Relaxed structures from a DFT study of an adlayer of atomic Mo on Si-terminated hexagonal MoSi2(10-11)

They can include metastable forms and reference structures, such as a clean host or a free molecule. Learned potentials proposed many of the starting structures, and made any amorphous part.

A slab (Mo28Si42), relaxed in rev-vdW-DF2 with the first 27 atoms held:
70
Lattice="10.3614 0 0 -1.1248 10.3002 0 0 0 22.5" pbc="T T F"
Si 4.466 0.665 6
Si 9.451 2.389 6.018
Si 7.545 4.098 6
Si 2.169 5.822 6.018
Si 0.262 7.532 6
Si 5.248 9.255 6.018
Si 1.502 1.751 6.596
Si 4.58 5.184 6.596
Si 7.659 8.617 6.596
Si 7.383 1.099 7.139
Mo 5.476 2.832 7.148
Si 0.1 4.532 7.139
Mo 8.555 6.265 7.148
Si 3.179 7.965 7.139
Mo 1.273 9.699 7.148
Mo 9.818 0.487 7.717
Mo 2.536 3.92 7.717
Mo 5.614 7.354 7.717
Si 3.408 1.566 8.296
Mo 8.417 3.292 8.287
Si 6.487 4.999 8.296
Mo 1.134 6.726 8.287
Si -0.796 8.433 8.296
Mo 4.213 10.159 8.287
Si 0.491 2.657 8.839
Si 3.57 6.09 8.839
Si 6.649 9.524 8.839
Si 1.393 0.381 9.33
Si 6.352 2.082 9.419
Si 4.468 3.8 9.381
Si 9.429 5.502 9.403
Si 7.554 7.201 9.357
Si 2.181 8.986 9.392
Si 8.733 1.519 10.116
Si 1.432 4.903 10.08
Si 4.541 8.27 10.075
Si 0.083 7.641 10.455
Mo 8.537 9.402 10.465
Si 4.26 0.812 10.573
Mo 2.333 2.546 10.565
Si 7.355 4.128 10.587
Mo 5.478 5.924 10.603
Mo 6.676 0.14 11.092
Mo 2.491 7.119 11.118
Mo 9.785 3.67 11.224
Mo 1.093 9.912 11.607
Mo 5.234 2.996 11.652
Mo 8.433 6.425 11.668
Si 6.464 8.1 11.664
Si 0.353 1.339 11.772
Si 3.268 4.708 11.763
Si 3.537 9.22 12.312
Si 0.538 6.355 12.427
Si 8.668 0.11 12.553
Si -0.915 8.796 12.68
Si 3.301 1.67 12.904
Si 7.01 1.794 13.064
Mo 7.337 4.334 13.06
Si 1.463 3.225 13.291
Si 4.869 4.979 13.544
Mo 9.751 4.667 13.717
Mo 6.633 6.889 13.82
Mo 1.403 8.388 13.754
Mo 9.48 2.024 13.851
Mo 2.347 5.58 13.895
Mo 5.68 9.261 13.864
Si 3.919 7.487 14.031
Mo 1.268 0.448 14.181
Mo 9.164 7.124 14.365
Mo 8.321 9.564 14.702

A slab (Mo28Si42), relaxed in rev-vdW-DF2 with the first 27 atoms held:
70
Lattice="10.3614 0 0 -1.1248 10.3002 0 0 0 22.5" pbc="T T F"
Si 4.466 0.665 6
Si 9.451 2.389 6.018
Si 7.545 4.098 6
Si 2.169 5.822 6.018
Si 0.262 7.532 6
Si 5.248 9.255 6.018
Si 1.502 1.751 6.596
Si 4.58 5.184 6.596
Si 7.659 8.617 6.596
Si 7.383 1.099 7.139
Mo 5.476 2.832 7.148
Si 0.1 4.532 7.139
Mo 8.555 6.265 7.148
Si 3.179 7.965 7.139
Mo 1.273 9.699 7.148
Mo 9.818 0.487 7.717
Mo 2.536 3.92 7.717
Mo 5.614 7.354 7.717
Si 3.408 1.566 8.296
Mo 8.417 3.292 8.287
Si 6.487 4.999 8.296
Mo 1.134 6.726 8.287
Si -0.796 8.433 8.296
Mo 4.213 10.159 8.287
Si 0.491 2.657 8.839
Si 3.57 6.09 8.839
Si 6.649 9.524 8.839
Si 1.402 0.382 9.333
Si 7.555 7.214 9.319
Si 6.353 2.123 9.406
Si 4.465 3.811 9.398
Si 9.433 5.504 9.375
Si 2.165 8.968 9.399
Si 8.732 1.475 10.05
Si 1.482 4.892 10.06
Si 4.503 8.294 10.081
Si 0.104 7.625 10.523
Mo 8.532 9.413 10.484
Si 4.277 0.815 10.594
Mo 2.34 2.54 10.566
Mo 5.466 5.957 10.589
Si 7.336 4.224 10.664
Mo 6.695 0.178 11.093
Mo 9.766 3.623 11.127
Mo 2.485 7.087 11.201
Mo 5.222 3.048 11.643
Mo 8.409 6.465 11.58
Si 6.465 8.144 11.599
Mo 1.097 9.894 11.606
Si 0.333 1.273 11.738
Si 3.286 4.742 11.919
Si 0.313 5.732 12.22
Si 7.581 2.233 12.387
Si 3.541 9.281 12.354
Si 8.601 0.035 12.739
Si -0.919 8.764 12.68
Si 3.267 1.766 12.923
Si 1.276 3.384 13.092
Si 5.485 4.952 13.238
Mo 8.155 4.479 13.485
Si 3.992 7.137 13.587
Mo 6.741 7.01 13.779
Mo 1.411 8.347 13.775
Mo 9.667 2.022 13.872
Mo 1.905 5.743 13.944
Mo 5.583 9.137 13.879
Mo 1.371 0.388 14.164
Mo 9.476 6.91 14.197
Mo 8.503 9.491 14.773
Mo -0.417 4.408 14.947

A slab (Mo30Si42), relaxed in rev-vdW-DF2 with the first 27 atoms held:
72
Lattice="10.3614 0 0 -1.1248 10.3002 0 0 0 22.5" pbc="T T F"
Si 4.466 0.665 6
Si 9.451 2.389 6.018
Si 7.545 4.098 6
Si 2.169 5.822 6.018
Si 0.262 7.532 6
Si 5.248 9.255 6.018
Si 1.502 1.751 6.596
Si 4.58 5.184 6.596
Si 7.659 8.617 6.596
Si 7.383 1.099 7.139
Mo 5.476 2.832 7.148
Si 0.1 4.532 7.139
Mo 8.555 6.265 7.148
Si 3.179 7.965 7.139
Mo 1.273 9.699 7.148
Mo 9.818 0.487 7.717
Mo 2.536 3.92 7.717
Mo 5.614 7.354 7.717
Si 3.408 1.566 8.296
Mo 8.417 3.292 8.287
Si 6.487 4.999 8.296
Mo 1.134 6.726 8.287
Si -0.796 8.433 8.296
Mo 4.213 10.159 8.287
Si 0.491 2.657 8.839
Si 3.57 6.09 8.839
Si 6.649 9.524 8.839
Si 7.556 7.223 9.335
Si 1.401 0.356 9.364
Si 6.345 2.123 9.395
Si 4.449 3.821 9.374
Si 9.444 5.521 9.384
Si 2.168 8.945 9.396
Si 8.753 1.465 10.029
Si 1.468 4.895 10.048
Si 4.566 8.279 10.042
Si 4.275 0.809 10.549
Mo 8.525 9.394 10.508
Mo 2.327 2.518 10.613
Si 7.346 4.27 10.571
Mo 5.486 5.952 10.552
Si 0.098 7.623 10.553
Mo 6.693 0.193 11.129
Mo 9.777 3.641 11.134
Mo 2.494 7.073 11.177
Mo 5.21 3.05 11.619
Mo 8.407 6.461 11.586
Si 6.457 8.088 11.692
Mo 1.131 9.863 11.653
Si 0.308 1.259 11.768
Si 3.108 4.664 11.958
Si 7.682 2.501 12.221
Si 3.579 9.182 12.191
Si 0.503 5.972 12.438
Si 8.561 0.055 12.736
Si -0.937 8.798 12.745
Si 3.39 1.737 12.966
Si 5.207 5.094 13.082
Si 1.194 3.385 13.169
Mo 8.968 4.585 13.553
Si 3.76 7.203 13.725
Mo 5.945 1.325 13.765
Mo 6.846 6.777 13.837
Mo 1.35 8.083 13.84
Mo 5.528 9.115 13.893
Mo 9.462 1.965 13.968
Mo 1.367 0.613 14.086
Mo 6.884 3.688 14.306
Mo 9.228 6.96 14.353
Mo 2.713 9.948 14.377
Mo 8.356 9.538 14.821
Mo 7.535 0.729 15.454

A slab (Mo30Si42), relaxed in rev-vdW-DF2 with the first 27 atoms held:
72
Lattice="10.3614 0 0 -1.1248 10.3002 0 0 0 22.5" pbc="T T F"
Si 4.466 0.665 6
Si 9.451 2.389 6.018
Si 7.545 4.098 6
Si 2.169 5.822 6.018
Si 0.262 7.532 6
Si 5.248 9.255 6.018
Si 1.502 1.751 6.596
Si 4.58 5.184 6.596
Si 7.659 8.617 6.596
Si 7.383 1.099 7.139
Mo 5.476 2.832 7.148
Si 0.1 4.532 7.139
Mo 8.555 6.265 7.148
Si 3.179 7.965 7.139
Mo 1.273 9.699 7.148
Mo 9.818 0.487 7.717
Mo 2.536 3.92 7.717
Mo 5.614 7.354 7.717
Si 3.408 1.566 8.296
Mo 8.417 3.292 8.287
Si 6.487 4.999 8.296
Mo 1.134 6.726 8.287
Si -0.796 8.433 8.296
Mo 4.213 10.159 8.287
Si 0.491 2.657 8.839
Si 3.57 6.09 8.839
Si 6.649 9.524 8.839
Si 1.397 0.356 9.345
Si 6.337 2.114 9.389
Si 4.443 3.816 9.371
Si 9.461 5.521 9.384
Si 7.554 7.222 9.355
Si 2.163 8.937 9.391
Si 8.748 1.461 10.024
Si 4.571 8.322 10.047
Si 1.501 4.882 10.085
Si 7.354 4.268 10.526
Mo 5.446 5.986 10.537
Mo 8.53 9.398 10.531
Si 4.265 0.788 10.55
Mo 2.324 2.494 10.597
Si 0.087 7.632 10.56
Mo 6.686 0.196 11.137
Mo 9.775 3.65 11.139
Mo 2.543 7.051 11.234
Mo 5.228 3.057 11.616
Mo 8.394 6.448 11.622
Mo 1.1 9.868 11.626
Si 0.285 1.272 11.741
Si 6.491 8.072 11.755
Si 3.23 4.604 11.98
Si 7.688 2.492 12.225
Si 3.593 9.247 12.294
Si 0.515 5.884 12.397
Si 8.541 0.051 12.782
Si -0.94 8.815 12.8
Si 6.051 5.075 12.853
Si 3.398 1.859 12.989
Si 4.389 6.949 13.051
Si 1.196 3.385 13.198
Mo 8.988 4.586 13.589
Mo 1.47 8.129 13.578
Mo 5.914 1.169 13.671
Mo 5.59 9.015 13.931
Mo 1.354 0.685 14.041
Mo 9.463 1.986 13.972
Mo 7.155 6.913 14.126
Mo 6.995 3.481 14.437
Mo 9.491 6.947 14.393
Mo 2.62 10.1 14.429
Mo 8.395 9.58 14.871
Mo 7.541 0.759 15.457

A slab (Mo30Si42), relaxed in rev-vdW-DF2 with the first 27 atoms held:
72
Lattice="10.3614 0 0 -1.1248 10.3002 0 0 0 22.5" pbc="T T F"
Si 4.466 0.665 6
Si 9.451 2.389 6.018
Si 7.545 4.098 6
Si 2.169 5.822 6.018
Si 0.262 7.532 6
Si 5.248 9.255 6.018
Si 1.502 1.751 6.596
Si 4.58 5.184 6.596
Si 7.659 8.617 6.596
Si 7.383 1.099 7.139
Mo 5.476 2.832 7.148
Si 0.1 4.532 7.139
Mo 8.555 6.265 7.148
Si 3.179 7.965 7.139
Mo 1.273 9.699 7.148
Mo 9.818 0.487 7.717
Mo 2.536 3.92 7.717
Mo 5.614 7.354 7.717
Si 3.408 1.566 8.296
Mo 8.417 3.292 8.287
Si 6.487 4.999 8.296
Mo 1.134 6.726 8.287
Si -0.796 8.433 8.296
Mo 4.213 10.159 8.287
Si 0.491 2.657 8.839
Si 3.57 6.09 8.839
Si 6.649 9.524 8.839
Si 7.544 7.251 9.283
Si 1.403 0.387 9.396
Si 6.363 2.125 9.421
Si 4.468 3.812 9.408
Si 9.433 5.49 9.373
Si 2.161 8.96 9.383
Si 4.559 8.301 10.023
Si 8.745 1.462 10.066
Si 1.461 4.893 10.136
Mo 8.52 9.408 10.44
Mo 5.47 6.002 10.487
Si 0.045 7.665 10.533
Si 4.279 0.79 10.562
Mo 2.397 2.566 10.659
Si 7.34 4.232 10.708
Mo 6.658 0.185 11.117
Mo 2.432 7.124 11.109
Mo 9.794 3.667 11.295
Mo 8.305 6.496 11.515
Mo 5.342 2.99 11.726
Si 3.505 4.924 11.711
Mo 1.101 9.817 11.68
Si 0.216 1.155 11.801
Si 6.441 8.187 11.819
Si 3.55 9.163 12.17
Si 7.831 2.007 12.329
Si 0.361 5.91 12.27
Si 9.17 8.864 12.681
Si 3.5 1.405 13.046
Si 1.291 3.156 13.084
Mo 5.597 6.084 13.209
Mo 8.013 4.372 13.404
Mo 5.873 1.405 13.811
Mo 3.536 3.735 13.761
Si 3.227 6.927 13.787
Mo 0.896 7.848 13.82
Mo 5.224 8.753 13.92
Mo 9.633 2.068 14.004
Mo 8.003 6.919 13.984
Mo 1.313 0.453 14.103
Mo -0.204 4.716 14.347
Si 8.062 0.107 14.361
Mo 2.562 9.592 14.393
Si 5.852 3.832 14.473
Mo 9.013 9.162 15.042

A slab (Mo30Si42), relaxed in rev-vdW-DF2 with the first 27 atoms held:
72
Lattice="10.3614 0 0 -1.1248 10.3002 0 0 0 22.5" pbc="T T F"
Si 4.466 0.665 6
Si 9.451 2.389 6.018
Si 7.545 4.098 6
Si 2.169 5.822 6.018
Si 0.262 7.532 6
Si 5.248 9.255 6.018
Si 1.502 1.751 6.596
Si 4.58 5.184 6.596
Si 7.659 8.617 6.596
Si 7.383 1.099 7.139
Mo 5.476 2.832 7.148
Si 0.1 4.532 7.139
Mo 8.555 6.265 7.148
Si 3.179 7.965 7.139
Mo 1.273 9.699 7.148
Mo 9.818 0.487 7.717
Mo 2.536 3.92 7.717
Mo 5.614 7.354 7.717
Si 3.408 1.566 8.296
Mo 8.417 3.292 8.287
Si 6.487 4.999 8.296
Mo 1.134 6.726 8.287
Si -0.796 8.433 8.296
Mo 4.213 10.159 8.287
Si 0.491 2.657 8.839
Si 3.57 6.09 8.839
Si 6.649 9.524 8.839
Si 1.392 0.38 9.347
Si 7.541 7.226 9.333
Si 6.351 2.12 9.41
Si 4.462 3.814 9.35
Si 9.431 5.523 9.377
Si 2.155 8.986 9.403
Si 8.766 1.446 10.042
Si 1.49 4.877 10.025
Si 4.52 8.289 10.075
Mo 2.365 2.539 10.529
Si 0.093 7.667 10.52
Mo 8.516 9.399 10.53
Si 4.268 0.838 10.605
Si 7.341 4.243 10.645
Mo 5.448 5.944 10.594
Mo 9.784 3.604 11.101
Mo 6.704 0.192 11.154
Mo 2.455 7.081 11.206
Mo 5.205 3.058 11.599
Mo 8.432 6.497 11.577
Mo 1.093 9.927 11.585
Si 6.459 8.12 11.66
Si 0.318 1.262 11.85
Si 3.276 4.721 11.876
Si 0.37 5.719 12.129
Si 7.624 2.256 12.282
Si 3.499 9.219 12.262
Si -0.857 8.771 12.801
Si 7.537 10.296 12.906
Si 2.922 1.78 12.956
Si 1.141 3.467 13.152
Mo 8.106 4.59 13.405
Si 5.344 4.835 13.429
Mo 5.324 1.172 13.526
Si 4.091 7.068 13.665
Mo 1.584 8.174 13.681
Mo 6.733 6.944 13.847
Mo 9.429 2.144 13.932
Mo 1.955 5.729 13.926
Mo 5.447 9.259 13.879
Mo -0.676 6.77 14.189
Mo 6.586 2.807 14.654
Mo 8.086 8.743 14.881
Mo 9.842 4.426 15.053
Mo 7.717 0.747 15.273

A slab (Mo32Si42), relaxed in rev-vdW-DF2 with the first 27 atoms held:
74
Lattice="10.3614 0 0 -1.1248 10.3002 0 0 0 22.5" pbc="T T F"
Si 4.466 0.665 6
Si 9.451 2.389 6.018
Si 7.545 4.098 6
Si 2.169 5.822 6.018
Si 0.262 7.532 6
Si 5.248 9.255 6.018
Si 1.502 1.751 6.596
Si 4.58 5.184 6.596
Si 7.659 8.617 6.596
Si 7.383 1.099 7.139
Mo 5.476 2.832 7.148
Si 0.1 4.532 7.139
Mo 8.555 6.265 7.148
Si 3.179 7.965 7.139
Mo 1.273 9.699 7.148
Mo 9.818 0.487 7.717
Mo 2.536 3.92 7.717
Mo 5.614 7.354 7.717
Si 3.408 1.566 8.296
Mo 8.417 3.292 8.287
Si 6.487 4.999 8.296
Mo 1.134 6.726 8.287
Si -0.796 8.433 8.296
Mo 4.213 10.159 8.287
Si 0.491 2.657 8.839
Si 3.57 6.09 8.839
Si 6.649 9.524 8.839
Si 7.557 7.224 9.335
Si 1.403 0.379 9.361
Si 6.365 2.139 9.386
Si 4.448 3.812 9.377
Si 9.447 5.521 9.39
Si 2.146 8.936 9.388
Si 8.762 1.447 9.986
Si 4.532 8.263 10.036
Si 1.504 4.88 10.124
Si 4.292 0.766 10.458
Mo 8.525 9.4 10.512
Mo 2.397 2.54 10.631
Si 7.321 4.275 10.625
Mo 5.457 5.959 10.564
Si 0.067 7.623 10.569
Mo 6.688 0.195 11.091
Mo 9.743 3.629 11.134
Mo 2.458 7.089 11.182
Mo 5.293 3.019 11.617
Mo 8.358 6.462 11.61
Mo 1.08 9.871 11.646
Si 0.311 1.281 11.743
Si 6.412 8.102 11.681
Si 3.497 4.898 11.968
Si 7.735 2.304 12.126
Si 3.578 9.152 12.234
Si 0.323 5.799 12.324
Si 8.591 0.06 12.675
Si 3.607 1.382 12.728
Si 9.349 8.817 12.848
Si 0.906 3.496 13.179
Mo 8.009 4.434 13.542
Mo 1.346 8.167 13.74
Mo 5.978 1.691 13.771
Mo 6.552 6.841 13.801
Mo 9.498 1.991 13.916
Mo 3.262 3.366 13.9
Mo 5.501 9.306 13.867
Mo 1.404 0.697 14.136
Si 5.538 4.291 14.124
Mo 1.975 5.615 14.114
Si 3.839 7.401 14.107
Mo 9.192 6.828 14.28
Mo 2.839 10.071 14.452
Mo 7.992 9.453 14.857
Mo 9.806 4.442 15.095
Mo -0.036 9.006 15.569

A slab (Mo32Si42), relaxed in rev-vdW-DF2 with the first 27 atoms held:
74
Lattice="10.3614 0 0 -1.1248 10.3002 0 0 0 22.5" pbc="T T F"
Si 4.466 0.665 6
Si 9.451 2.389 6.018
Si 7.545 4.098 6
Si 2.169 5.822 6.018
Si 0.262 7.532 6
Si 5.248 9.255 6.018
Si 1.502 1.751 6.596
Si 4.58 5.184 6.596
Si 7.659 8.617 6.596
Si 7.383 1.099 7.139
Mo 5.476 2.832 7.148
Si 0.1 4.532 7.139
Mo 8.555 6.265 7.148
Si 3.179 7.965 7.139
Mo 1.273 9.699 7.148
Mo 9.818 0.487 7.717
Mo 2.536 3.92 7.717
Mo 5.614 7.354 7.717
Si 3.408 1.566 8.296
Mo 8.417 3.292 8.287
Si 6.487 4.999 8.296
Mo 1.134 6.726 8.287
Si -0.796 8.433 8.296
Mo 4.213 10.159 8.287
Si 0.491 2.657 8.839
Si 3.57 6.09 8.839
Si 6.649 9.524 8.839
Si 1.392 0.367 9.356
Si 6.346 2.1 9.393
Si 4.451 3.802 9.365
Si 9.466 5.518 9.388
Si 7.555 7.223 9.361
Si 2.167 8.962 9.393
Si 8.763 1.457 10.033
Si 4.567 8.31 10.036
Si 1.519 4.876 10.094
Si 7.379 4.261 10.508
Mo 5.427 5.959 10.546
Mo 8.533 9.402 10.521
Si 4.273 0.797 10.568
Mo 2.354 2.506 10.585
Si 0.08 7.664 10.554
Mo 6.694 0.176 11.12
Mo 9.79 3.637 11.161
Mo 2.502 7.083 11.161
Mo 5.276 3.043 11.605
Mo 8.377 6.44 11.64
Mo 1.083 9.925 11.643
Si 0.3 1.302 11.784
Si 6.471 8.047 11.771
Si 3.324 4.612 11.946
Si 7.724 2.503 12.208
Si 3.543 9.214 12.246
Si 0.461 5.861 12.258
Si 8.501 0.01 12.816
Si 6.269 5.093 12.785
Si -0.95 8.838 12.775
Si 3.408 1.837 13.045
Si 4.401 6.794 12.96
Mo 5.984 1.193 13.647
Si 1.171 3.417 13.616
Mo 9.049 4.549 13.661
Mo 1.409 8.086 13.695
Mo 2.343 5.796 13.947
Mo 9.432 1.933 14.004
Mo 5.494 8.87 13.99
Mo 1.342 0.649 14.093
Mo 7.164 6.875 14.251
Mo 9.529 6.966 14.361
Mo 7.01 3.482 14.46
Mo 2.816 10.022 14.463
Mo 8.402 9.518 14.877
Mo 3.733 7.675 15.259
Mo 7.459 0.669 15.45

A slab (Mo36Si42), relaxed in rev-vdW-DF2 with the first 27 atoms held:
78
Lattice="10.3614 0 0 -1.1248 10.3002 0 0 0 22.5" pbc="T T F"
Si 4.466 0.665 6
Si 9.451 2.389 6.018
Si 7.545 4.098 6
Si 2.169 5.822 6.018
Si 0.262 7.532 6
Si 5.248 9.255 6.018
Si 1.502 1.751 6.596
Si 4.58 5.184 6.596
Si 7.659 8.617 6.596
Si 7.383 1.099 7.139
Mo 5.476 2.832 7.148
Si 0.1 4.532 7.139
Mo 8.555 6.265 7.148
Si 3.179 7.965 7.139
Mo 1.273 9.699 7.148
Mo 9.818 0.487 7.717
Mo 2.536 3.92 7.717
Mo 5.614 7.354 7.717
Si 3.408 1.566 8.296
Mo 8.417 3.292 8.287
Si 6.487 4.999 8.296
Mo 1.134 6.726 8.287
Si -0.796 8.433 8.296
Mo 4.213 10.159 8.287
Si 0.491 2.657 8.839
Si 3.57 6.09 8.839
Si 6.649 9.524 8.839
Si 1.383 0.364 9.362
Si 6.364 2.095 9.387
Si 4.462 3.797 9.362
Si 9.443 5.528 9.387
Si 7.541 7.23 9.362
Si 2.16 8.962 9.387
Si 8.766 1.452 10.044
Si 1.484 4.886 10.044
Si 4.562 8.319 10.044
Si 4.277 0.801 10.545
Si 7.356 4.235 10.545
Si 0.073 7.668 10.545
Mo 2.356 2.52 10.556
Mo 5.435 5.953 10.556
Mo 8.514 9.386 10.556
Mo 6.692 0.194 11.154
Mo 9.771 3.627 11.154
Mo 2.489 7.061 11.154
Mo 5.289 3.049 11.642
Mo 8.368 6.482 11.641
Mo 1.086 9.915 11.642
Si 0.275 1.206 11.809
Si 3.354 4.639 11.81
Si 6.433 8.073 11.81
Si 7.762 2.457 12.307
Si 0.48 5.891 12.307
Si 3.559 9.324 12.307
Si 8.461 0.061 12.91
Si 3.191 1.784 12.882
Si 1.179 3.494 12.909
Si 6.27 5.218 12.882
Si 4.258 6.928 12.909
Si 9.349 8.651 12.882
Mo 5.836 1.191 13.654
Mo 8.916 4.624 13.653
Mo 1.633 8.057 13.653
Mo 9.638 1.991 14.074
Mo 2.356 5.425 14.074
Mo 5.434 8.858 14.074
Mo 1.291 0.297 14.217
Mo 4.37 3.73 14.217
Mo 7.449 7.163 14.217
Mo 6.954 3.428 14.562
Mo -0.328 6.861 14.563
Mo 2.75 10.295 14.562
Mo 2.098 2.641 14.969
Mo 5.177 6.075 14.969
Mo 8.255 9.508 14.969
Mo 7.37 0.809 15.441
Mo 0.087 4.241 15.441
Mo 3.166 7.675 15.441

A slab (Mo36Si42), relaxed in rev-vdW-DF2 with the first 27 atoms held:
78
Lattice="10.3614 0 0 -1.1248 10.3002 0 0 0 22.5" pbc="T T F"
Si 4.466 0.665 6
Si 9.451 2.389 6.018
Si 7.545 4.098 6
Si 2.169 5.822 6.018
Si 0.262 7.532 6
Si 5.248 9.255 6.018
Si 1.502 1.751 6.596
Si 4.58 5.184 6.596
Si 7.659 8.617 6.596
Si 7.383 1.099 7.139
Mo 5.476 2.832 7.148
Si 0.1 4.532 7.139
Mo 8.555 6.265 7.148
Si 3.179 7.965 7.139
Mo 1.273 9.699 7.148
Mo 9.818 0.487 7.717
Mo 2.536 3.92 7.717
Mo 5.614 7.354 7.717
Si 3.408 1.566 8.296
Mo 8.417 3.292 8.287
Si 6.487 4.999 8.296
Mo 1.134 6.726 8.287
Si -0.796 8.433 8.296
Mo 4.213 10.159 8.287
Si 0.491 2.657 8.839
Si 3.57 6.09 8.839
Si 6.649 9.524 8.839
Si 1.383 0.364 9.362
Si 6.364 2.095 9.387
Si 4.462 3.797 9.362
Si 9.443 5.528 9.387
Si 7.541 7.231 9.362
Si 2.16 8.962 9.387
Si 8.766 1.452 10.044
Si 1.484 4.886 10.044
Si 4.563 8.319 10.044
Si 4.277 0.801 10.545
Si 7.356 4.235 10.545
Si 0.074 7.668 10.545
Mo 2.356 2.52 10.556
Mo 5.435 5.953 10.556
Mo 8.514 9.387 10.556
Mo 6.692 0.194 11.154
Mo 9.771 3.628 11.154
Mo 2.489 7.061 11.153
Mo 5.289 3.049 11.641
Mo 8.368 6.482 11.641
Mo 1.085 9.915 11.641
Si 0.275 1.206 11.81
Si 3.354 4.639 11.81
Si 6.433 8.073 11.81
Si 7.762 2.457 12.306
Si 0.479 5.89 12.306
Si 3.558 9.323 12.306
Si 8.461 0.062 12.91
Si 3.191 1.784 12.882
Si 1.179 3.496 12.909
Si 6.27 5.217 12.882
Si 4.259 6.928 12.908
Si 9.348 8.65 12.881
Mo 5.836 1.19 13.653
Mo 8.914 4.624 13.652
Mo 1.632 8.057 13.653
Mo 9.638 1.991 14.074
Mo 2.356 5.426 14.073
Mo 5.434 8.858 14.073
Mo 1.29 0.296 14.217
Mo 4.37 3.73 14.217
Mo 7.449 7.163 14.217
Mo 6.955 3.427 14.562
Mo -0.328 6.86 14.561
Mo 2.75 10.294 14.562
Mo 2.096 2.64 14.968
Mo 5.174 6.074 14.968
Mo 8.254 9.506 14.968
Mo 7.372 0.814 15.44
Mo 0.087 4.245 15.44
Mo 3.165 7.678 15.441

A slab (Mo36Si42), relaxed in rev-vdW-DF2 with the first 27 atoms held:
78
Lattice="10.3614 0 0 -1.1248 10.3002 0 0 0 22.5" pbc="T T F"
Si 4.466 0.665 6
Si 9.451 2.389 6.018
Si 7.545 4.098 6
Si 2.169 5.822 6.018
Si 0.262 7.532 6
Si 5.248 9.255 6.018
Si 1.502 1.751 6.596
Si 4.58 5.184 6.596
Si 7.659 8.617 6.596
Si 7.383 1.099 7.139
Mo 5.476 2.832 7.148
Si 0.1 4.532 7.139
Mo 8.555 6.265 7.148
Si 3.179 7.965 7.139
Mo 1.273 9.699 7.148
Mo 9.818 0.487 7.717
Mo 2.536 3.92 7.717
Mo 5.614 7.354 7.717
Si 3.408 1.566 8.296
Mo 8.417 3.292 8.287
Si 6.487 4.999 8.296
Mo 1.134 6.726 8.287
Si -0.796 8.433 8.296
Mo 4.213 10.159 8.287
Si 0.491 2.657 8.839
Si 3.57 6.09 8.839
Si 6.649 9.524 8.839
Si 1.386 0.358 9.378
Si 6.369 2.097 9.389
Si 4.469 3.799 9.358
Si 9.443 5.524 9.384
Si 7.542 7.231 9.359
Si 2.167 8.96 9.383
Si 1.485 4.874 10.033
Si 4.569 8.323 10.041
Si 8.772 1.454 10.053
Si 7.354 4.237 10.543
Si 0.072 7.676 10.528
Si 4.277 0.795 10.556
Mo 2.36 2.508 10.564
Mo 5.434 5.965 10.557
Mo 8.514 9.389 10.56
Mo 6.694 0.203 11.143
Mo 9.781 3.614 11.142
Mo 2.491 7.058 11.121
Mo 5.279 3.054 11.634
Mo 8.373 6.486 11.632
Mo 1.092 9.872 11.663
Si 0.29 1.196 11.817
Si 3.337 4.64 11.805
Si 6.451 8.086 11.815
Si 7.771 2.502 12.336
Si 0.485 5.915 12.259
Si 3.561 9.298 12.303
Si 4.27 6.928 12.832
Si 3.232 1.812 12.892
Si 1.217 3.49 12.919
Si 6.306 5.276 12.904
Si 9.342 8.605 12.875
Si 8.459 0.072 12.957
Mo 5.83 1.177 13.634
Mo 9.046 4.663 13.648
Mo 1.712 8.016 13.705
Mo 2.307 5.437 14.013
Mo 5.474 8.856 14.008
Mo 9.661 2.042 14.11
Mo 1.2 0.239 14.216
Mo 4.506 3.846 14.214
Mo 7.46 7.093 14.274
Mo 7.086 3.547 14.603
Mo -0.267 6.887 14.585
Mo 2.55 10.211 14.56
Mo 2.194 2.592 15.015
Mo 5.044 6.244 14.96
Mo 8.228 9.375 15.007
Mo 7.489 1.073 15.387
Mo 0.207 4.197 15.473
Mo 4.706 1.959 15.773

A slab (Mo36Si42), relaxed in rev-vdW-DF2 with the first 27 atoms held:
78
Lattice="10.3614 0 0 -1.1248 10.3002 0 0 0 22.5" pbc="T T F"
Si 4.466 0.665 6
Si 9.451 2.389 6.018
Si 7.545 4.098 6
Si 2.169 5.822 6.018
Si 0.262 7.532 6
Si 5.248 9.255 6.018
Si 1.502 1.751 6.596
Si 4.58 5.184 6.596
Si 7.659 8.617 6.596
Si 7.383 1.099 7.139
Mo 5.476 2.832 7.148
Si 0.1 4.532 7.139
Mo 8.555 6.265 7.148
Si 3.179 7.965 7.139
Mo 1.273 9.699 7.148
Mo 9.818 0.487 7.717
Mo 2.536 3.92 7.717
Mo 5.614 7.354 7.717
Si 3.408 1.566 8.296
Mo 8.417 3.292 8.287
Si 6.487 4.999 8.296
Mo 1.134 6.726 8.287
Si -0.796 8.433 8.296
Mo 4.213 10.159 8.287
Si 0.491 2.657 8.839
Si 3.57 6.09 8.839
Si 6.649 9.524 8.839
Si 7.543 7.235 9.319
Si 1.397 0.356 9.362
Si 6.355 2.078 9.388
Si 4.469 3.797 9.362
Si 9.444 5.518 9.376
Si 2.157 8.944 9.408
Si 8.749 1.457 10.044
Si 1.48 4.922 10.071
Si 4.552 8.327 10.078
Mo 2.35 2.551 10.533
Mo 5.428 5.951 10.548
Si 0.069 7.65 10.546
Si 4.264 0.752 10.57
Si 7.338 4.204 10.554
Mo 8.508 9.403 10.581
Mo 6.676 0.21 11.206
Mo 9.774 3.656 11.151
Mo 2.491 7.071 11.2
Mo 8.323 6.442 11.538
Si 0.337 1.27 11.722
Mo 5.292 2.999 11.651
Mo 1.076 9.882 11.668
Si 3.409 4.676 11.816
Si 6.464 8.07 11.765
Si 7.728 2.37 12.297
Si 0.412 5.932 12.384
Si 3.49 9.297 12.508
Si 3.196 1.856 12.766
Si 1.317 3.584 12.792
Si 8.677 0.065 12.852
Si 6.15 5.078 12.922
Si 4.353 7.001 12.896
Si 9.337 8.322 12.906
Mo 8.738 4.725 13.595
Mo 5.75 1.07 13.765
Mo 1.517 8.031 13.788
Mo 9.719 2.252 13.933
Mo 5.808 8.954 14.021
Mo 0.918 0.158 14.117
Mo 2.461 5.478 14.099
Mo 7.413 6.924 14.181
Mo 4.406 3.595 14.28
Mo 3.436 0.311 14.584
Mo 6.941 3.09 14.607
Mo 1.986 2.697 14.942
Mo -0.205 6.345 14.904
Mo 4.939 5.959 14.987
Mo 3.52 8.399 15.09
Mo 8.31 0.589 15.228
Mo 8.677 8.776 15.289
Mo 0.219 4.167 15.688
